Relaxed point defects in ZnSiAl2In4P8 (P2)

Each is one defect in a periodic cell, named by the atoms that it adds and removes. Nearby atoms may have rearranged, and its site needn't be the most stable one. Unless it was free, the lattice is the bulk crystal's, which may come from another functional.

One interstitial Si atom (Al8In16P32Si5Zn4, charge +1, atomic moments summing to 0.4 μB), loosely relaxed in r2SCAN+rVV10:
65
Lattice="-11.3085 0 -0.0153 -5.6542 -11.2055 -0.0077 -5.6586 0 11.2627" pbc="T T T"
Zn -16.923 -11.166 -0.01
Si -8.484 -8.421 -0.009
P -15.418 -9.692 1.15
P -9.892 -9.728 1.166
P -7.255 -7.065 1.344
P -12.893 -7.039 1.303
P -12.604 -1.428 1.404
P -6.877 -1.393 1.379
P -9.872 -4.24 1.539
P -4.239 -4.226 1.551
In -14.048 -11.183 2.768
In -8.668 -11.204 2.815
In -16.946 -8.424 2.782
In -11.335 -8.413 2.799
Al -8.486 -5.655 2.81
Al -14.141 -5.644 2.768
Al -11.319 -2.901 2.809
Al -5.654 -2.793 2.789
Si -11.448 -0.102 2.989
P -7.036 -4.258 4.02
P -12.741 -4.261 4.056
P -10.011 -1.452 4.224
P -4.47 -1.41 4.25
P -15.349 -7.064 4.256
P -9.726 -7.058 4.273
P -12.76 -9.757 4.421
P -7.172 -9.736 4.43
Zn -11.317 -11.172 5.648
Si -14.123 -8.419 5.613
In -16.949 -5.612 5.609
In -11.316 -5.612 5.629
In -14.143 -2.77 5.602
Zn -16.975 -11.177 5.705
Si -8.536 -8.394 5.688
In -8.349 -2.849 5.685
P -15.465 -9.755 6.822
P -9.873 -9.753 6.867
P -12.903 -7.069 6.983
P -7.252 -7.043 6.982
P -12.579 -1.401 7.028
P -6.879 -1.365 7.075
P -15.55 -4.229 7.181
P -9.899 -4.225 7.178
In -16.937 -8.425 8.398
Al -14.127 -5.626 8.421
Al -8.479 -5.623 8.424
Al -16.939 -2.781 8.437
Al -11.312 -2.788 8.416
In -14.146 -0.01 8.437
In -11.325 -8.446 8.476
In -8.479 -0.014 8.466
P -12.702 -4.234 9.663
P -7.032 -4.25 9.655
P -10.095 -1.374 9.82
P -15.347 -7.057 9.877
P -9.699 -7.037 9.88
P -15.717 -1.384 9.855
P -18.39 -9.751 9.969
P -12.782 -9.776 10.08
In -8.529 -2.841 11.138
Zn -16.985 -11.18 11.217
Si -19.718 -8.395 11.155
In -16.942 -5.606 11.231
In -11.31 -5.61 11.248
In -14.114 -2.77 11.226

One interstitial In atom (Al8In17P32Si4Zn4, charge +3), loosely relaxed in r2SCAN+rVV10:
65
Lattice="-11.3085 0 -0.0153 -5.6542 -11.2055 -0.0077 -5.6586 0 11.2627" pbc="T T T"
Zn -16.831 -11.16 0.001
Si -14.137 -8.423 -0.012
Si -8.481 -8.297 -0.011
In -11.285 -5.616 0.003
In -2.835 -3.131 -0.002
P -15.466 -9.735 1.23
P -9.816 -9.69 1.222
P -12.893 -7.069 1.335
P -7.236 -7.033 1.368
P -6.891 -1.389 1.412
P -9.883 -4.232 1.545
P -12.535 -1.414 1.475
P -4.302 -4.309 1.617
In -16.945 -8.419 2.802
Al -14.122 -5.666 2.816
Al -8.483 -5.623 2.809
Al -5.668 -2.791 2.814
In -8.482 -0.04 2.817
In -11.4 -8.422 2.907
Al -11.247 -2.888 2.879
In -2.806 -0.013 3.077
P -7.064 -4.232 4.044
P -12.732 -4.246 4.058
P -10.079 -1.388 4.205
P -9.702 -7.079 4.253
P -15.362 -7.047 4.273
P -4.444 -1.427 4.256
P -18.366 -9.717 4.447
P -12.809 -9.8 4.451
Zn -11.306 -11.192 5.628
Si -14.148 -8.413 5.615
Si -8.47 -8.419 5.632
In -11.306 -5.622 5.61
In -5.657 -5.58 5.625
In -14.132 -2.785 5.644
In -8.485 -2.789 5.594
Zn -11.308 -0.014 5.626
P -9.806 -9.795 6.801
P -15.564 -9.7 6.783
P -12.911 -7.066 6.979
P -7.256 -7.044 6.964
P -12.544 -1.385 7.042
P -6.877 -1.425 7.004
P -9.889 -4.253 7.171
P -15.559 -4.231 7.191
In -8.51 -0.001 8.182
In -11.218 -8.404 8.329
In -16.99 -8.409 8.429
Al -8.493 -5.66 8.418
Al -14.133 -5.613 8.423
Al -11.357 -2.88 8.36
Al -16.953 -2.785 8.428
In -14.135 -0.034 8.442
P -7.016 -4.294 9.638
P -12.73 -4.222 9.688
P -15.732 -1.386 9.833
P -10.099 -1.393 9.771
P -9.718 -7.064 9.905
P -15.378 -7.025 9.867
P -18.46 -9.73 10.006
P -12.789 -9.678 10.012
Zn -17.105 -11.161 11.228
In -11.342 -5.619 11.229
In -14.137 -2.75 11.25
In -8.474 -0.225 11.253

One interstitial In atom (Al8In17P32Si4Zn4, charge +1), relaxed in r2SCAN+rVV10:
65
Lattice="-11.3085 0 -0.0153 -5.6542 -11.2055 -0.0077 -5.6586 0 11.2627" pbc="T T T"
Si -8.509 -8.435 -0.003
P -15.367 -9.643 1.114
P -9.888 -9.744 1.188
P -12.868 -7.037 1.304
P -7.291 -7.046 1.322
P -12.651 -1.52 1.347
P -6.842 -1.417 1.36
P -9.863 -4.259 1.532
P -4.267 -4.268 1.569
In -16.975 -11.097 2.794
In -11.307 -8.404 2.808
In -5.65 -8.283 2.803
Al -8.492 -5.651 2.827
Al -14.124 -5.647 2.767
Al -11.3 -2.916 2.795
Al -5.65 -2.805 2.807
In -8.309 -0.008 2.787
In -2.987 -0.001 2.839
P -7.033 -4.268 4.036
P -12.746 -4.25 4.054
P -9.954 -1.513 4.245
P -15.323 -7.043 4.279
P -9.741 -7.033 4.303
P -4.468 -1.408 4.254
P -12.733 -9.744 4.422
P -7.239 -9.629 4.491
Si -14.115 -8.434 5.616
In -16.958 -5.619 5.627
In -11.342 -5.598 5.637
In -14.161 -2.782 5.613
Zn -16.985 -11.179 5.662
Zn -11.321 -11.182 5.654
In -8.375 -2.89 5.711
Si -8.608 -8.372 5.762
P -15.463 -9.775 6.798
P -9.921 -9.756 6.917
P -12.91 -7.074 6.988
P -7.272 -7.037 7.008
P -12.585 -1.394 7.008
P -6.881 -1.39 7.065
P -15.56 -4.238 7.196
P -9.92 -4.245 7.207
In -16.927 -8.441 8.368
Al -14.134 -5.636 8.426
Al -8.484 -5.622 8.445
Al -16.943 -2.78 8.446
Al -11.329 -2.778 8.409
In -14.137 -0.009 8.432
In -8.482 -0.035 8.445
In -11.351 -8.441 8.507
P -12.707 -4.235 9.656
P -7.045 -4.241 9.665
P -15.695 -1.392 9.848
P -10.093 -1.386 9.81
P -15.358 -7.072 9.871
P -9.694 -7.042 9.892
P -18.357 -9.763 9.954
P -12.814 -9.777 10.075
Si -19.66 -8.383 11.13
Zn -16.957 -11.184 11.215
Zn -11.289 -11.181 11.205
In -16.938 -5.602 11.219
In -11.324 -5.618 11.239
In -8.588 -2.888 11.154
In -14.111 -2.785 11.236

One interstitial In atom (Al8In17P32Si4Zn4, charge +2, atomic moments summing to 0.6 μB), loosely relaxed in r2SCAN+rVV10:
65
Lattice="-11.3085 0 -0.0153 -5.6542 -11.2055 -0.0077 -5.6586 0 11.2627" pbc="T T T"
Si -8.495 -8.427 -0.011
P -15.411 -9.694 1.166
P -9.883 -9.736 1.175
P -12.885 -7.045 1.319
P -7.285 -7.024 1.314
P -12.629 -1.5 1.377
P -6.834 -1.428 1.352
P -9.87 -4.266 1.518
P -4.255 -4.254 1.567
In -16.964 -11.125 2.799
In -11.307 -8.411 2.804
In -5.656 -8.232 2.807
Al -14.121 -5.636 2.774
Al -8.493 -5.637 2.819
Al -11.3 -2.944 2.796
Al -5.651 -2.81 2.808
In -8.265 -0.027 2.803
In -3.034 -0.02 2.826
P -7.048 -4.253 4.042
P -12.74 -4.257 4.069
P -9.971 -1.507 4.221
P -15.327 -7.026 4.283
P -9.723 -7.044 4.282
P -4.473 -1.424 4.264
P -12.732 -9.739 4.433
P -7.202 -9.69 4.442
Si -14.127 -8.43 5.62
In -16.957 -5.598 5.632
In -11.326 -5.615 5.636
In -14.157 -2.788 5.622
Zn -16.978 -11.195 5.69
Zn -11.311 -11.178 5.65
Si -8.566 -8.375 5.714
In -8.357 -2.877 5.738
P -15.477 -9.769 6.806
P -9.879 -9.756 6.878
P -12.91 -7.076 6.983
P -7.257 -7.045 6.994
P -12.587 -1.399 7.02
P -6.873 -1.369 7.073
P -15.557 -4.235 7.203
P -9.917 -4.243 7.203
In -16.948 -8.449 8.396
Al -14.135 -5.641 8.427
Al -8.48 -5.629 8.441
Al -16.945 -2.782 8.445
Al -11.326 -2.779 8.414
In -14.137 -0.007 8.435
In -8.482 -0.02 8.444
In -11.33 -8.443 8.475
P -12.715 -4.228 9.65
P -7.05 -4.234 9.673
P -15.695 -1.393 9.841
P -10.099 -1.363 9.805
P -15.361 -7.076 9.873
P -9.707 -7.044 9.896
P -18.401 -9.76 9.996
P -12.799 -9.767 10.062
In -8.607 -2.869 11.138
Zn -16.966 -11.176 11.218
Zn -11.299 -11.189 11.176
Si -19.71 -8.379 11.17
In -16.952 -5.615 11.217
In -11.323 -5.593 11.229
In -14.117 -2.785 11.231

P in place of one Zn atom (Al8In16P33Si4Zn3, charge +3), relaxed in r2SCAN+rVV10:
64
Lattice="-11.3085 0 -0.0153 -5.6542 -11.2055 -0.0077 -5.6586 0 11.2627" pbc="T T T"
Zn -11.308 -11.187 -0.014
P -5.662 -11.177 -0.006
Si -8.452 -8.444 0.072
In -8.464 -2.795 0.068
P -15.565 -9.851 1.176
P -9.842 -9.769 1.204
P -12.967 -7.138 1.332
P -12.487 -1.297 1.324
P -7.214 -7.055 1.356
P -6.887 -1.374 1.406
P -9.915 -4.282 1.543
P -4.213 -4.202 1.546
In -8.489 -11.149 2.842
In -11.318 -8.456 2.814
Al -14.141 -5.639 2.773
Al -8.469 -5.64 2.818
Al -11.236 -2.807 2.803
Al -5.641 -2.791 2.796
In -5.701 -8.429 2.873
In -8.47 -0.119 2.879
P -12.732 -4.206 3.998
P -7.045 -4.231 4.036
P -4.38 -1.397 4.177
P -15.356 -7.059 4.259
P -9.714 -7.058 4.259
P -10.101 -1.404 4.256
P -18.42 -9.771 4.448
P -12.795 -9.776 4.395
Zn -11.291 -11.202 5.563
Si -14.139 -8.437 5.618
Si -8.48 -8.403 5.627
In -11.312 -5.579 5.597
In -5.648 -5.576 5.641
In -14.14 -2.772 5.611
In -8.478 -2.812 5.618
Zn -16.98 -11.201 5.675
P -15.479 -9.769 6.841
P -9.851 -9.763 6.789
P -12.918 -7.053 6.964
P -7.241 -7.054 6.981
P -6.869 -1.401 6.992
P -12.595 -1.397 7.064
P -15.548 -4.2 7.223
P -9.918 -4.228 7.199
In -19.783 -11.146 8.398
In -16.956 -8.449 8.42
In -11.265 -8.415 8.37
Al -14.138 -5.629 8.444
Al -8.489 -5.633 8.416
Al -11.325 -2.786 8.443
Al -5.728 -2.796 8.446
In -8.491 -0.113 8.377
P -7.047 -4.275 9.698
P -12.752 -4.195 9.687
P -10.083 -1.369 9.836
P -15.302 -7.127 9.895
P -9.743 -7.047 9.884
P -15.787 -1.285 9.916
P -18.427 -9.768 10.03
P -12.702 -9.841 10.056
Si -19.827 -8.448 11.162
In -16.97 -5.699 11.246
In -11.316 -5.557 11.249
In -8.504 -2.792 11.169

P in place of one Zn atom (Al8In16P33Si4Zn3, charge +1), loosely relaxed in r2SCAN+rVV10:
64
Lattice="-11.3085 0 -0.0153 -5.6542 -11.2055 -0.0077 -5.6586 0 11.2627" pbc="T T T"
Si -13.999 -8.265 0.031
In -8.477 -2.713 0.039
Si -8.442 -8.503 0.063
P -0.165 -0.176 0.147
P -15.399 -9.603 1.07
P -9.847 -9.792 1.217
P -12.752 -1.597 1.269
P -7.236 -7.1 1.367
P -12.769 -6.931 1.355
P -6.897 -1.334 1.418
P -4.325 -4.306 1.593
P -9.859 -4.213 1.56
In -14.174 -11.124 2.742
In -16.868 -8.441 2.788
In -11.294 -8.429 2.815
Al -14.108 -5.61 2.809
Al -8.46 -5.642 2.807
Al -11.304 -2.803 2.778
Al -5.677 -2.78 2.799
In -2.825 -0.031 2.811
P -7.066 -4.223 4.049
P -12.721 -4.197 4.069
P -10.12 -1.322 4.139
P -4.41 -1.396 4.197
P -9.69 -7.06 4.27
P -15.312 -7.045 4.29
P -18.392 -9.771 4.358
P -12.774 -9.752 4.398
In -8.536 -2.746 5.542
Zn -16.998 -11.196 5.642
Zn -11.305 -11.183 5.588
Si -14.106 -8.434 5.649
Si -8.451 -8.44 5.599
In -16.946 -5.579 5.606
In -11.309 -5.618 5.626
In -14.154 -2.744 5.641
P -15.473 -9.783 6.833
P -9.824 -9.774 6.81
P -7.224 -7.08 6.949
P -12.861 -7.101 7.034
P -6.907 -1.407 6.971
P -12.628 -1.344 7.091
P -15.549 -4.224 7.222
P -9.914 -4.199 7.167
In -16.933 -8.456 8.418
Al -14.116 -5.643 8.443
Al -8.488 -5.643 8.362
Al -11.358 -2.787 8.414
Al -5.739 -2.803 8.418
In -8.505 -0.126 8.407
In -19.824 -11.129 8.524
In -11.216 -8.502 8.506
P -7.057 -4.298 9.65
P -12.76 -4.191 9.696
P -10.119 -1.412 9.826
P -15.273 -7.135 9.895
P -9.669 -7.014 9.9
P -15.894 -1.344 9.912
P -12.74 -9.943 10.088
P -18.395 -9.691 10.069
In -8.664 -2.986 11.141
Zn -16.966 -11.186 11.236
In -16.845 -5.581 11.202
In -11.364 -5.635 11.231

P in place of one Zn atom (Al8In16P33Si4Zn3, charge +2, atomic moments summing to 0.5 μB), loosely relaxed in r2SCAN+rVV10:
64
Lattice="-11.3085 0 -0.0153 -5.6542 -11.2055 -0.0077 -5.6586 0 11.2627" pbc="T T T"
In -8.475 -2.753 0.048
P -0.075 -0.062 0.026
Si -8.446 -8.472 0.06
P -9.845 -9.777 1.206
P -15.463 -9.715 1.193
P -12.877 -7.042 1.342
P -12.603 -1.427 1.293
P -7.224 -7.075 1.359
P -6.894 -1.357 1.411
P -9.888 -4.248 1.548
P -4.258 -4.243 1.566
In -8.481 -11.183 2.818
In -16.948 -8.42 2.842
In -11.308 -8.442 2.814
Al -14.123 -5.622 2.791
Al -8.466 -5.642 2.81
Al -11.264 -2.799 2.787
Al -5.656 -2.785 2.796
In -8.48 -0.03 2.839
P -12.721 -4.197 4.026
P -7.052 -4.231 4.037
P -10.106 -1.371 4.206
P -4.39 -1.392 4.182
P -9.703 -7.059 4.264
P -15.334 -7.044 4.278
P -18.409 -9.769 4.41
P -12.775 -9.762 4.409
Zn -11.29 -11.195 5.58
Si -14.125 -8.434 5.633
Si -8.468 -8.421 5.618
In -16.954 -5.578 5.62
In -11.311 -5.594 5.609
In -14.144 -2.758 5.619
In -8.505 -2.791 5.582
Zn -16.987 -11.201 5.658
P -15.485 -9.77 6.833
P -9.837 -9.768 6.804
P -12.893 -7.071 6.993
P -7.236 -7.067 6.972
P -6.89 -1.407 6.977
P -12.605 -1.377 7.074
P -15.544 -4.214 7.216
P -9.916 -4.22 7.189
In -16.953 -8.456 8.428
In -11.252 -8.452 8.426
Al -14.129 -5.637 8.445
Al -8.493 -5.644 8.402
Al -11.339 -2.791 8.432
Al -5.734 -2.813 8.418
In -8.508 -0.12 8.377
In -19.8 -11.15 8.451
P -7.053 -4.287 9.675
P -12.757 -4.195 9.694
P -10.1 -1.388 9.83
P -15.294 -7.129 9.897
P -9.715 -7.043 9.9
P -15.84 -1.333 9.883
P -12.737 -9.886 10.047
P -18.426 -9.741 10.056
Zn -16.967 -11.187 11.244
Si -19.763 -8.375 11.241
In -16.916 -5.644 11.231
In -11.335 -5.589 11.245
In -8.567 -2.869 11.159

P in place of one Al atom (Al7In16P33Si4Zn4, charge +2), relaxed in r2SCAN+rVV10:
64
Lattice="-11.3085 0 -0.0153 -5.6542 -11.2055 -0.0077 -5.6586 0 11.2627" pbc="T T T"
Zn -16.959 -11.2 -0.019
Zn -11.26 -11.191 0
Si -14.142 -8.429 -0.001
P -15.467 -9.804 1.195
P -9.86 -9.723 1.21
P -12.952 -7.009 1.336
P -7.229 -7.084 1.351
P -12.556 -1.392 1.396
P -6.821 -1.475 1.477
P -9.899 -4.233 1.553
P -4.332 -4.151 1.603
Al -8.451 -5.618 2.749
In -16.97 -8.516 2.798
In -11.314 -8.369 2.802
Al -14.176 -5.62 2.846
Al -11.312 -2.792 2.797
P -5.659 -2.805 2.804
In -2.847 -0.017 2.765
In -8.465 -0.012 2.862
P -12.721 -4.236 4.037
P -6.975 -4.149 4
P -4.5 -1.481 4.134
P -10.068 -1.393 4.198
P -15.39 -7.087 4.255
P -9.666 -7.013 4.263
P -18.463 -9.813 4.403
P -12.758 -9.727 4.402
Zn -16.962 -11.203 5.611
Zn -11.368 -11.196 5.612
Si -14.143 -8.428 5.63
Si -8.488 -8.436 5.613
In -16.937 -5.626 5.631
In -11.308 -5.602 5.62
In -14.147 -2.83 5.622
In -8.48 -2.704 5.648
P -15.501 -9.77 6.818
P -9.84 -9.791 6.805
P -12.902 -7.066 6.967
P -7.26 -7.071 6.976
P -12.583 -1.393 6.997
P -6.881 -1.381 7.072
P -15.571 -4.244 7.206
P -9.884 -4.227 7.169
In -14.137 -11.203 8.439
In -16.964 -8.472 8.443
In -11.315 -8.472 8.428
Al -14.138 -5.655 8.429
Al -8.488 -5.63 8.435
Al -11.318 -2.789 8.394
In -14.138 -0.03 8.436
Al -16.963 -2.793 8.463
P -12.71 -4.236 9.648
P -7.091 -4.224 9.704
P -10.101 -1.372 9.805
P -15.37 -7.065 9.898
P -9.711 -7.066 9.901
P -15.706 -1.39 9.858
P -18.441 -9.788 10.069
P -12.775 -9.771 10.057
Si -14.136 -8.427 11.248
In -16.975 -5.601 11.238
In -11.35 -5.622 11.228
In -14.135 -2.823 11.229
In -8.495 -2.7 11.219

P in place of one Al atom (Al7In16P33Si4Zn4, charge +1, atomic moments summing to 0.5 μB), loosely relaxed in r2SCAN+rVV10:
64
Lattice="-11.3085 0 -0.0153 -5.6542 -11.2055 -0.0077 -5.6586 0 11.2627" pbc="T T T"
Si -14.132 -8.441 -0.009
Si -8.474 -8.426 -0.011
In -8.454 -2.822 -0.002
Zn -11.306 0 -0.01
Zn -5.604 -0.007 0.019
P -15.472 -9.797 1.196
P -9.844 -9.739 1.203
P -7.235 -7.069 1.347
P -12.926 -7.042 1.335
P -12.565 -1.403 1.388
P -4.3 -4.217 1.538
P -6.835 -1.451 1.498
P -9.911 -4.238 1.554
In -16.963 -8.49 2.794
In -11.309 -8.406 2.805
Al -14.169 -5.622 2.791
Al -8.466 -5.615 2.77
Al -11.318 -2.792 2.797
P -5.647 -2.788 2.841
In -2.835 -0.019 2.78
In -8.473 -0.019 2.864
P -12.739 -4.229 4.025
P -7.054 -4.15 4.024
P -15.381 -7.064 4.243
P -10.084 -1.388 4.207
P -4.495 -1.373 4.184
P -9.681 -7.029 4.263
P -18.453 -9.791 4.399
P -12.774 -9.733 4.417
Zn -16.972 -11.19 5.617
Zn -11.365 -11.17 5.646
Si -14.15 -8.413 5.623
Si -8.486 -8.433 5.615
In -11.324 -5.597 5.603
In -5.646 -5.592 5.613
In -14.167 -2.785 5.593
In -8.499 -2.717 5.656
P -15.499 -9.763 6.82
P -9.831 -9.784 6.82
P -12.905 -7.064 6.969
P -7.248 -7.061 6.962
P -12.578 -1.398 7.004
P -6.89 -1.382 7.075
P -15.564 -4.233 7.183
P -9.903 -4.242 7.178
In -16.97 -8.464 8.438
In -11.305 -8.469 8.427
Al -14.143 -5.642 8.421
Al -8.481 -5.637 8.428
Al -11.324 -2.796 8.406
In -14.134 -0.036 8.442
Al -16.949 -2.793 8.454
In -8.489 -0.005 8.455
P -12.711 -4.244 9.659
P -7.069 -4.236 9.68
P -10.093 -1.391 9.817
P -15.364 -7.067 9.891
P -9.694 -7.084 9.885
P -15.697 -1.402 9.867
P -18.427 -9.798 10.068
P -12.773 -9.768 10.054
In -16.975 -5.609 11.235
In -11.317 -5.64 11.217
In -8.496 -2.759 11.225

P in place of one In atom (Al8In15P33Si4Zn4, charge +2), relaxed in r2SCAN+rVV10:
64
Lattice="-11.3085 0 -0.0153 -5.6542 -11.2055 -0.0077 -5.6586 0 11.2627" pbc="T T T"
Zn -5.704 -11.14 0.034
Si -8.422 -8.459 0.02
Si -14.113 -8.437 -0.002
In -11.312 -5.601 -0.01
In -8.494 -2.782 -0.009
Zn -5.606 -0.041 0.017
P -15.476 -9.774 1.19
P -9.717 -9.918 1.365
P -12.869 -7.092 1.354
P -7.251 -7.038 1.352
P -6.904 -1.393 1.391
P -4.214 -4.248 1.548
P -9.962 -4.18 1.57
P -1.417 -1.202 1.575
In -16.969 -8.467 2.745
Al -5.597 -2.754 2.732
P -8.472 -11.188 2.811
Al -14.137 -5.67 2.796
Al -8.482 -5.564 2.798
In -8.48 -0.035 2.812
In -11.305 -8.472 2.855
Al -11.364 -2.756 2.875
P -7.004 -4.176 4.028
P -4.235 -1.189 4.037
P -12.749 -4.246 4.057
P -15.397 -7.093 4.246
P -10.062 -1.394 4.22
P -7.241 -9.918 4.257
P -9.703 -7.041 4.253
P -12.793 -9.779 4.419
Zn -11.256 -11.146 5.587
Si -8.546 -8.463 5.601
Si -14.162 -8.439 5.612
In -11.322 -5.608 5.634
In -5.66 -5.6 5.612
In -8.467 -2.783 5.613
In -14.095 -2.749 5.628
Zn -11.358 -0.044 5.596
P -15.553 -9.771 6.776
P -9.829 -9.783 6.871
P -7.241 -7.11 6.928
P -12.929 -7.079 6.969
P -6.837 -1.396 6.969
P -12.579 -1.372 7.081
P -15.564 -4.221 7.173
P -9.89 -4.243 7.183
In -8.469 -0.028 8.348
In -16.971 -8.471 8.432
In -11.308 -8.433 8.439
Al -8.474 -5.653 8.421
Al -14.142 -5.65 8.44
Al -11.309 -2.81 8.433
Al -5.661 -2.783 8.447
In -14.152 -0.036 8.54
P -12.729 -4.236 9.681
P -7.065 -4.221 9.693
P -10.052 -1.366 9.789
P -15.374 -7.11 9.941
P -9.684 -7.077 9.901
P -15.795 -1.395 9.91
P -12.788 -9.778 10.012
P -18.382 -9.775 10.091
In -11.296 -5.605 11.229
In -8.53 -2.745 11.238

P in place of one In atom (Al8In15P33Si4Zn4, charge +1, atomic moments summing to 0.5 μB), loosely relaxed in r2SCAN+rVV10:
64
Lattice="-11.3085 0 -0.0153 -5.6542 -11.2055 -0.0077 -5.6586 0 11.2627" pbc="T T T"
Zn -5.715 -11.174 0.034
Si -8.431 -8.479 0.032
Si -14.126 -8.446 0.013
In -11.315 -5.619 -0.001
Zn -5.615 -0.05 0.008
P -15.51 -9.772 1.207
P -9.724 -9.95 1.335
P -12.86 -7.115 1.372
P -7.258 -7.059 1.367
P -6.915 -1.401 1.388
P -4.225 -4.266 1.542
P -1.438 -1.324 1.461
P -9.947 -4.197 1.566
Al -5.6 -2.763 2.732
In -17.002 -8.485 2.814
Al -14.134 -5.675 2.796
Al -8.484 -5.58 2.81
Al -11.373 -2.761 2.826
In -8.488 -0.031 2.811
P -2.777 -0.045 2.75
In -11.251 -8.497 2.872
P -12.741 -4.245 4.046
P -7.014 -4.176 4.031
P -4.243 -1.204 3.997
P -10.104 -1.374 4.204
P -7.282 -9.83 4.345
P -15.395 -7.081 4.26
P -9.685 -7.037 4.287
P -12.789 -9.777 4.421
Zn -17.038 -11.185 5.577
Zn -11.224 -11.138 5.576
Si -14.156 -8.432 5.62
In -11.318 -5.601 5.631
In -5.664 -5.587 5.632
In -8.489 -2.76 5.597
In -14.097 -2.722 5.59
Si -8.464 -8.407 5.66
P -15.542 -9.763 6.793
P -9.814 -9.747 6.867
P -12.92 -7.072 6.977
P -7.237 -7.033 7.013
P -6.835 -1.388 6.958
P -12.574 -1.361 7.059
P -15.541 -4.201 7.161
P -9.894 -4.228 7.186
In -16.974 -8.457 8.444
In -11.3 -8.436 8.446
Al -14.143 -5.644 8.44
Al -11.322 -2.799 8.417
Al -5.654 -2.779 8.432
In -8.466 -0.031 8.358
Al -8.479 -5.618 8.456
In -14.151 -0.023 8.511
P -12.724 -4.238 9.679
P -7.04 -4.234 9.683
P -10.057 -1.383 9.785
P -15.365 -7.113 9.947
P -9.688 -7.069 9.918
P -15.783 -1.386 9.888
P -12.783 -9.779 10.016
P -18.397 -9.778 10.091
In -11.32 -5.625 11.244
In -14.16 -2.785 11.242
In -8.525 -2.804 11.196

Zn in place of one P atom (Al8In16P31Si4Zn5, charge +1), relaxed in r2SCAN+rVV10:
64
Lattice="-11.3085 0 -0.0153 -5.6542 -11.2055 -0.0077 -5.6586 0 11.2627" pbc="T T T"
Si -8.446 -8.429 0.046
In -5.64 -5.649 -0.006
In -8.459 -2.78 0.013
Zn -15.553 -9.722 0.911
P -9.826 -9.768 1.206
P -12.912 -7.04 1.257
P -7.146 -7.16 1.411
P -6.985 -1.265 1.406
P -12.639 -1.501 1.494
P -9.854 -4.265 1.568
P -4.311 -4.226 1.577
In -11.326 -8.418 2.747
Al -14.17 -5.659 2.746
Al -8.43 -5.674 2.819
Al -11.305 -2.885 2.834
Al -5.717 -2.733 2.8
In -16.96 -8.706 2.932
In -2.879 -0.032 2.862
In -8.621 -0.063 2.955
P -12.752 -4.294 4.04
P -7.072 -4.206 4.046
P -15.375 -7.117 4.222
P -4.454 -1.403 4.233
P -9.71 -7.072 4.257
P -10.149 -1.465 4.288
P -12.795 -9.742 4.36
P -18.5 -9.851 4.52
Zn -11.333 -11.176 5.599
Si -14.117 -8.42 5.615
In -11.297 -5.603 5.617
In -5.636 -5.589 5.58
In -14.142 -2.784 5.599
Si -8.502 -8.413 5.652
In -8.457 -2.764 5.65
Zn -11.328 -0.03 5.718
P -15.443 -9.778 6.815
P -9.873 -9.751 6.828
P -7.227 -7.031 6.95
P -12.902 -7.052 6.973
P -12.59 -1.433 7.074
P -6.881 -1.359 7.055
P -15.548 -4.236 7.193
P -9.91 -4.193 7.173
In -19.765 -11.167 8.405
In -16.867 -8.392 8.356
In -11.277 -8.397 8.426
Al -14.109 -5.611 8.444
Al -8.435 -5.545 8.367
Al -16.941 -2.751 8.434
Al -11.3 -2.782 8.469
In -8.454 -0.018 8.481
P -12.694 -4.23 9.714
P -7.031 -4.191 9.686
P -9.666 -6.949 9.785
P -18.322 -9.709 9.903
P -15.295 -7.059 9.911
P -10.068 -1.366 9.87
P -15.666 -1.333 9.874
P -12.689 -9.725 10.1
Si -19.715 -8.353 11.017
Zn -16.983 -11.14 11.23
In -16.929 -5.592 11.227
Zn -5.957 -0.285 11.185
In -8.538 -2.829 11.255

Zn in place of one P atom (Al8In16P31Si4Zn5, charge +3), relaxed in r2SCAN+rVV10:
64
Lattice="-11.3085 0 -0.0153 -5.6542 -11.2055 -0.0077 -5.6586 0 11.2627" pbc="T T T"
P -9.844 -9.76 1.169
P -15.494 -9.74 1.27
P -7.243 -7.072 1.343
P -12.908 -7.102 1.351
P -6.867 -1.399 1.383
P -9.856 -4.299 1.499
P -4.238 -4.244 1.589
Zn -11.598 -0.643 2.267
In -14.016 -11.204 2.792
In -8.499 -11.167 2.771
In -11.289 -8.465 2.825
Al -14.124 -5.674 2.785
Al -8.457 -5.673 2.813
Al -5.647 -2.782 2.807
In -16.977 -8.383 2.85
Al -11.042 -3.185 3.101
P -7.06 -4.226 4.026
P -12.774 -4.269 4.101
P -4.367 -1.387 4.17
P -10.111 -1.341 4.153
P -9.714 -7.058 4.279
P -15.364 -7.032 4.279
P -12.764 -9.754 4.436
P -7.14 -9.732 4.428
Zn -17.038 -11.166 5.649
Zn -11.253 -11.173 5.586
Si -14.155 -8.424 5.622
In -5.664 -5.576 5.644
In -8.427 -2.813 5.647
Si -8.504 -8.41 5.658
In -11.323 -5.655 5.668
In -14.161 -2.74 5.655
P -15.514 -9.769 6.804
P -9.849 -9.759 6.847
P -12.944 -7.071 6.993
P -7.246 -7.05 6.985
P -6.868 -1.367 6.994
P -12.588 -1.372 7.056
P -15.567 -4.212 7.201
P -9.916 -4.216 7.182
In -16.979 -8.463 8.422
In -11.32 -8.436 8.426
Al -14.155 -5.62 8.438
Al -8.502 -5.641 8.428
Al -11.337 -2.786 8.421
Al -5.679 -2.775 8.431
In -8.468 -0.009 8.377
In -14.176 -0.013 8.47
P -12.723 -4.222 9.676
P -7.049 -4.242 9.683
P -10.1 -1.316 9.791
P -15.38 -7.067 9.879
P -9.731 -7.058 9.906
P -15.78 -1.411 9.892
P -18.456 -9.764 10.038
P -12.827 -9.745 10.018
In -8.747 -2.973 11.022
Zn -11.212 -10.98 11.083
Zn -16.99 -11.162 11.242
Si -19.8 -8.422 11.23
Si -14.153 -8.405 11.249
In -16.997 -5.666 11.242
In -11.337 -5.608 11.249
In -14.111 -2.755 11.241
